Relaxed structures from a DFT study of Si on O's site in Ta2O5 (C2/c)

They can include metastable forms and reference structures, such as a clean host or a free molecule. Learned potentials proposed many of the starting structures, and made any amorphous part.

A periodic cell (O49SiTa20, charge -2), relaxed in DD-RSH-CAM:
70
Lattice="6.4114 -7.3006 0.0282 -7.7548 -2.4335 5.341 -5.068 -7.3006 -5.3974" pbc="T T T"
Ta -0.525 -13.495 -4.066
Ta -3.614 -11.071 -3.93
Si -5.356 -8.165 -3.932
Ta -3.851 -6.262 -3.829
O -1.857 -10.026 -3.359
O -1.918 -14.908 -3.289
O -4.596 -9.432 -2.99
O 2.062 -11.93 -2.713
O -7.183 -9.918 -2.658
O -0.755 -7.496 -2.599
O -0.772 -12.447 -2.537
O -3.314 -11.782 -2.071
O 3.162 -9.369 -1.991
O -3.169 -6.864 -1.972
Ta -1.479 -10.969 -1.497
Ta -7.861 -8.487 -1.49
Ta -1.363 -5.967 -1.502
O 0.301 -10.241 -1.369
O 0.429 -5.383 -1.359
O -6.087 -12.683 -1.348
Ta 2.088 -10.879 -1.263
Ta -4.304 -8.313 -1.324
O -6.126 -7.8 -1.169
Ta 2.193 -6.087 -1.2
Ta -4.4 -13.522 -1.139
O -2.481 -9.332 -0.756
O -8.836 -11.881 -0.694
O -2.388 -4.418 -0.692
O -2.468 -14.259 -0.648
O 4.009 -6.978 -0.629
O -4.926 -9.934 -0.194
O -5.01 -14.926 -0.122
O 1.497 -7.547 -0.099
O -4.909 -5.031 -0.079
O -7.781 -14.418 0.05
O -7.855 -9.499 0.043
O 1.458 -2.65 -0.047
O -1.511 -11.846 0.107
O -1.436 -6.969 0.06
O -1.189 -1.956 0.254
O -10.247 -10.081 0.599
O -3.961 -7.551 0.6
O 2.424 -5.157 0.629
O -3.872 -2.7 0.644
O -3.97 -12.476 0.657
Ta -2.072 -8.465 1.135
Ta -8.54 -10.923 1.201
Ta -8.549 -6.079 1.192
Ta -2.147 -3.679 1.227
O -6.718 -11.572 1.298
Ta -4.963 -10.873 1.335
O -0.333 -9.139 1.301
O -6.745 -6.677 1.307
O -0.36 -4.337 1.282
Ta -4.975 -6.041 1.443
Ta 1.486 -8.464 1.497
O -3.1 -10.028 1.985
O -9.465 -7.551 2.017
O -3.087 -5.15 1.993
O -5.566 -9.456 2.554
O 0.721 -7.042 2.612
O -5.558 -4.616 2.619
O -2.144 -7.513 2.7
O -8.542 -5.118 2.777
O -4.592 -6.974 3.318
O -4.642 -2.115 3.359
Ta -2.78 -10.915 3.818
O -1.009 -10.276 3.887
Ta -2.779 -6.115 3.961
Ta -5.65 -3.628 4.194

A periodic cell (O49SiTa20, charge +1, net moment 1 μB), relaxed in DD-RSH-CAM:
70
Lattice="6.4114 -7.3006 0.0282 -7.7548 -2.4335 5.341 -5.068 -7.3006 -5.3974" pbc="T T T"
Si -4.903 -8.629 -4.393
Ta -0.46 -13.462 -4.112
Ta -3.931 -6.211 -3.919
Ta -3.588 -11.145 -3.823
O -1.708 -14.941 -3.342
O -1.88 -10.046 -3.336
O -4.521 -9.363 -2.922
O 2.028 -11.946 -2.732
O -0.786 -12.395 -2.634
O -7.215 -9.987 -2.592
O -0.816 -7.55 -2.572
O -3.338 -6.993 -2.052
O -3.336 -11.801 -2.027
O 3.155 -9.379 -2.005
Ta -1.407 -10.971 -1.463
Ta -1.452 -6.005 -1.536
O -6.091 -12.692 -1.365
Ta -7.82 -8.489 -1.449
O 0.342 -5.433 -1.397
O 0.334 -10.254 -1.312
O -6.052 -7.829 -1.298
Ta 2.135 -6.069 -1.262
Ta -4.377 -13.508 -1.15
Ta 2.119 -10.941 -1.241
Ta -4.274 -8.481 -1.14
O -8.97 -11.896 -0.707
O -2.467 -9.386 -0.689
O -2.417 -4.446 -0.674
O -2.474 -14.291 -0.647
O 4.011 -6.945 -0.631
O -5.046 -14.936 -0.149
O -4.942 -10.018 -0.145
O 1.518 -7.529 -0.125
O -4.915 -5.065 -0.076
O -7.843 -14.369 0.07
O -1.5 -11.911 0.09
O -7.843 -9.516 0.056
O -1.503 -6.99 0.059
O 1.231 -2.384 0.182
O -1.238 -1.925 0.31
O 2.345 -5.091 0.546
O -10.287 -10.042 0.594
O -3.988 -7.612 0.628
O -3.854 -2.698 0.648
O -3.987 -12.52 0.668
Ta -8.625 -10.919 1.215
Ta -1.997 -8.467 1.174
Ta -8.571 -6.102 1.223
O -6.794 -11.634 1.29
O -0.256 -9.117 1.344
O -6.766 -6.737 1.297
O -0.353 -4.283 1.331
Ta -2.172 -3.692 1.275
Ta -5.062 -10.995 1.403
Ta -5.014 -6.084 1.439
Ta 1.558 -8.425 1.454
O -3.065 -10.022 2.013
O -9.541 -7.57 2.02
O -3.127 -5.172 2.018
O -5.584 -9.496 2.529
O 0.851 -7.003 2.59
O -5.638 -4.638 2.604
O -2.125 -7.519 2.742
O -8.54 -5.113 2.785
O -4.613 -6.981 3.297
O -4.621 -2.092 3.335
Ta -2.81 -10.855 3.749
Ta -2.776 -6.108 3.93
O -1.012 -10.294 4.029
Ta -5.557 -3.58 4.089

A periodic cell (O49SiTa20, net moment 2 μB), relaxed in DD-RSH-CAM:
70
Lattice="6.4114 -7.3006 0.0282 -7.7548 -2.4335 5.341 -5.068 -7.3006 -5.3974" pbc="T T T"
Ta -0.652 -13.448 -4.113
Si -5.282 -8.176 -4.114
Ta -3.588 -11.057 -3.935
Ta -3.757 -6.188 -3.943
O -1.851 -14.934 -3.316
O -1.868 -10.041 -3.331
O -4.567 -9.239 -2.993
O 2.063 -11.974 -2.735
O -0.805 -12.45 -2.55
O -7.192 -9.94 -2.647
O -0.77 -7.551 -2.579
O -3.348 -11.776 -2.05
O 3.134 -9.396 -2.01
O -3.256 -6.993 -1.999
Ta -1.455 -10.99 -1.46
Ta -7.862 -8.518 -1.452
Ta -1.44 -6.046 -1.503
O -6.097 -12.686 -1.367
O 0.353 -5.437 -1.365
Ta 2.098 -10.948 -1.251
O 0.312 -10.284 -1.334
O -6.077 -7.832 -1.283
Ta -4.373 -13.461 -1.217
Ta 2.138 -6.102 -1.247
Ta -4.291 -8.447 -1.148
O -2.471 -14.287 -0.656
O -8.855 -11.879 -0.697
O -2.491 -9.384 -0.694
O 3.967 -6.976 -0.66
O -2.398 -4.444 -0.684
O -5.012 -14.895 -0.18
O -4.935 -10.012 -0.165
O 1.488 -7.554 -0.105
O -4.909 -5.067 -0.067
O 1.459 -2.616 -0.024
O -7.815 -14.4 0.072
O -1.526 -11.906 0.118
O -7.789 -9.512 0.068
O -1.482 -7.005 0.08
O -1.153 -1.875 0.278
O -10.185 -10.043 0.582
O -3.994 -7.6 0.633
O 2.419 -5.171 0.641
O -3.847 -2.708 0.632
O -3.984 -12.517 0.671
Ta -8.55 -10.949 1.211
Ta -2.041 -8.489 1.192
Ta -8.58 -6.121 1.202
O -6.743 -11.655 1.305
O -0.306 -9.161 1.327
O -6.771 -6.719 1.317
O -0.343 -4.271 1.317
Ta -2.16 -3.706 1.255
Ta -5.011 -10.976 1.391
Ta 1.507 -8.481 1.471
Ta -5.022 -6.049 1.478
O -3.114 -10.047 1.995
O -9.555 -7.635 1.977
O -3.093 -5.17 2.013
O -5.605 -9.489 2.533
O 0.767 -7.032 2.574
O -5.581 -4.61 2.619
O -2.147 -7.531 2.739
O -8.586 -5.172 2.792
O -4.619 -6.981 3.326
O -4.621 -2.11 3.364
Ta -2.803 -10.906 3.765
O -1.037 -10.283 3.854
Ta -2.787 -6.099 3.959
Ta -5.66 -3.6 4.186

A periodic cell (O49SiTa20, charge +3, net moment 1 μB), relaxed in HSE06:
70
Lattice="6.4114 -7.3006 0.0282 -7.7548 -2.4335 5.341 -5.068 -7.3006 -5.3974" pbc="T T T"
Si -4.893 -8.574 -4.434
Ta -0.822 -13.371 -4.132
Ta -3.704 -6.12 -3.95
Ta -3.591 -11.106 -3.833
O -1.743 -14.925 -3.38
O -1.86 -10.06 -3.323
O -4.496 -9.341 -2.947
O 2.044 -11.958 -2.773
O -0.826 -12.422 -2.586
O -7.21 -9.989 -2.588
O -0.765 -7.562 -2.542
O -3.354 -11.785 -2.018
O 3.148 -9.389 -2.002
O -3.299 -6.988 -2.028
Ta -1.444 -6.04 -1.474
O -6.083 -12.714 -1.36
Ta -1.413 -10.907 -1.4
Ta -7.824 -8.505 -1.438
O -6.056 -7.775 -1.37
O 0.338 -5.382 -1.371
O 0.342 -10.243 -1.308
Ta 2.103 -6.099 -1.324
Ta -4.33 -13.447 -1.23
Ta 2.126 -10.958 -1.245
Ta -4.304 -8.46 -1.152
O -2.485 -14.287 -0.675
O -8.964 -11.896 -0.703
O -2.465 -9.379 -0.686
O 3.958 -6.958 -0.675
O -2.414 -4.453 -0.681
O -5.027 -14.949 -0.176
O -4.951 -10.032 -0.19
O 1.468 -7.536 -0.14
O -4.928 -5.097 -0.099
O -7.809 -14.392 0.097
O -1.491 -11.913 0.122
O -7.813 -9.502 0.08
O -1.474 -6.996 0.115
O 1.257 -2.389 0.167
O -1.248 -1.93 0.319
O -10.251 -10.034 0.614
O -3.984 -7.636 0.646
O -3.868 -2.721 0.645
O -3.98 -12.54 0.664
O 2.475 -5.166 0.653
Ta -8.571 -10.943 1.245
Ta -2.044 -8.485 1.214
Ta -8.554 -6.113 1.225
O -6.774 -11.685 1.274
O -6.766 -6.789 1.297
O -0.326 -4.309 1.336
Ta -2.161 -3.699 1.277
Ta -5.037 -11.014 1.368
O -0.299 -9.201 1.351
Ta 1.477 -8.497 1.413
Ta -5.018 -6.096 1.438
O -3.085 -10.057 2.006
O -9.599 -7.638 1.975
O -3.127 -5.187 2.022
O -5.63 -9.49 2.475
O 0.825 -7.015 2.551
O -5.663 -4.624 2.575
O -2.13 -7.553 2.79
O -8.539 -5.151 2.803
O -4.628 -6.975 3.332
O -4.617 -2.08 3.326
Ta -2.827 -10.88 3.77
Ta -2.781 -6.106 3.94
Ta -5.544 -3.585 4.066
O -7.43 -2.993 4.095

A periodic cell (O49SiTa20, charge +3, net moment 1 μB), relaxed in DD-RSH-CAM:
70
Lattice="6.4114 -7.3006 0.0282 -7.7548 -2.4335 5.341 -5.068 -7.3006 -5.3974" pbc="T T T"
Si -4.895 -8.586 -4.422
Ta -0.855 -13.358 -4.14
Ta -3.682 -6.121 -3.934
Ta -3.599 -11.098 -3.819
O -1.746 -14.913 -3.372
O -1.867 -10.054 -3.317
O -4.499 -9.339 -2.943
O 2.065 -11.965 -2.752
O -0.845 -12.41 -2.607
O -7.221 -9.973 -2.603
O -0.781 -7.554 -2.563
O -3.36 -11.79 -2.028
O 3.151 -9.395 -2.012
O -3.297 -6.997 -2.034
Ta -1.443 -6.042 -1.481
O -6.084 -12.748 -1.355
Ta -1.414 -10.905 -1.41
Ta -7.828 -8.51 -1.438
O -6.056 -7.808 -1.355
O 0.338 -5.414 -1.376
O 0.344 -10.276 -1.31
Ta 2.111 -6.108 -1.33
Ta -4.332 -13.465 -1.22
Ta 2.135 -10.963 -1.24
Ta -4.3 -8.462 -1.146
O -2.486 -14.297 -0.662
O -8.97 -11.909 -0.697
O -2.462 -9.384 -0.681
O 3.949 -6.966 -0.673
O -2.409 -4.455 -0.674
O -5.016 -14.947 -0.156
O -4.928 -10.025 -0.17
O 1.483 -7.524 -0.123
O -4.907 -5.082 -0.08
O -7.831 -14.408 0.08
O -1.509 -11.921 0.099
O -7.821 -9.518 0.063
O -1.488 -6.999 0.097
O 1.256 -2.372 0.189
O -1.237 -1.923 0.319
O -10.24 -10.031 0.6
O -3.987 -7.626 0.632
O 2.463 -5.156 0.648
O -3.859 -2.706 0.64
O -3.982 -12.54 0.653
Ta -8.575 -10.943 1.236
Ta -2.046 -8.476 1.204
Ta -8.558 -6.104 1.213
O -6.771 -11.661 1.272
O -0.298 -9.166 1.34
O -6.766 -6.753 1.294
O -0.329 -4.279 1.336
Ta -2.17 -3.689 1.275
Ta -5.035 -11.022 1.371
Ta 1.483 -8.485 1.418
Ta -5.016 -6.083 1.442
O -3.079 -10.045 2.02
O -9.589 -7.631 1.985
O -3.12 -5.173 2.036
O -5.619 -9.506 2.482
O 0.838 -7.028 2.569
O -5.648 -4.634 2.594
O -2.143 -7.543 2.769
O -8.554 -5.138 2.782
O -4.63 -6.985 3.321
O -4.619 -2.093 3.319
Ta -2.821 -10.882 3.766
Ta -2.784 -6.114 3.933
Ta -5.543 -3.588 4.074
O -7.426 -3.015 4.078

A periodic cell (O49SiTa20, charge +3, atomic moments summing to 0.7 μB), relaxed in r2SCAN:
70
Lattice="6.4114 -7.3006 0.0282 -7.7548 -2.4335 5.341 -5.068 -7.3006 -5.3974" pbc="T T T"
Si -4.899 -8.577 -4.431
Ta -0.788 -13.387 -4.123
Ta -3.715 -6.116 -3.956
Ta -3.583 -11.117 -3.843
O -1.743 -14.936 -3.385
O -1.858 -10.063 -3.329
O -4.501 -9.341 -2.948
O 2.028 -11.948 -2.794
O -0.817 -12.429 -2.567
O -7.2 -9.997 -2.571
O -0.753 -7.566 -2.522
O -3.348 -11.779 -2.007
O 3.142 -9.383 -1.999
O -3.301 -6.977 -2.023
Ta -1.443 -6.034 -1.469
O -6.081 -12.678 -1.363
Ta -1.412 -10.906 -1.395
Ta -7.82 -8.499 -1.435
O -6.055 -7.747 -1.378
O 0.339 -5.351 -1.368
O 0.341 -10.212 -1.308
Ta 2.102 -6.092 -1.323
Ta -4.331 -13.435 -1.239
Ta 2.118 -10.951 -1.246
Ta -4.303 -8.458 -1.154
O -2.485 -14.278 -0.683
O -8.964 -11.885 -0.708
O -2.464 -9.373 -0.69
O 3.962 -6.95 -0.676
O -2.418 -4.447 -0.688
O -5.037 -14.949 -0.194
O -4.968 -10.04 -0.21
O 1.454 -7.547 -0.162
O -4.944 -5.107 -0.12
O -7.797 -14.379 0.116
O -1.476 -11.907 0.146
O -7.805 -9.493 0.102
O -1.463 -6.988 0.135
O 1.251 -2.394 0.156
O -1.255 -1.934 0.323
O -10.262 -10.03 0.624
O -3.978 -12.546 0.67
O -3.981 -7.646 0.657
O 2.486 -5.178 0.654
O -3.872 -2.731 0.652
Ta -2.04 -8.491 1.222
Ta -8.551 -6.12 1.229
O -6.779 -11.715 1.275
Ta -8.567 -10.945 1.252
O -6.767 -6.826 1.294
O -0.325 -4.332 1.332
Ta -2.159 -3.706 1.279
Ta -5.042 -11.017 1.363
O -0.298 -9.234 1.357
Ta 1.475 -8.499 1.408
Ta -5.022 -6.105 1.433
O -3.092 -10.065 1.992
O -9.607 -7.646 1.968
O -3.13 -5.199 2.014
O -5.64 -9.483 2.459
O 0.812 -7.005 2.529
O -5.678 -4.62 2.556
O -2.116 -7.564 2.814
O -8.527 -5.162 2.823
O -4.625 -6.966 3.339
O -4.615 -2.07 3.333
Ta -2.83 -10.88 3.769
Ta -2.777 -6.098 3.946
O -1.022 -10.272 4.125
Ta -5.548 -3.582 4.058
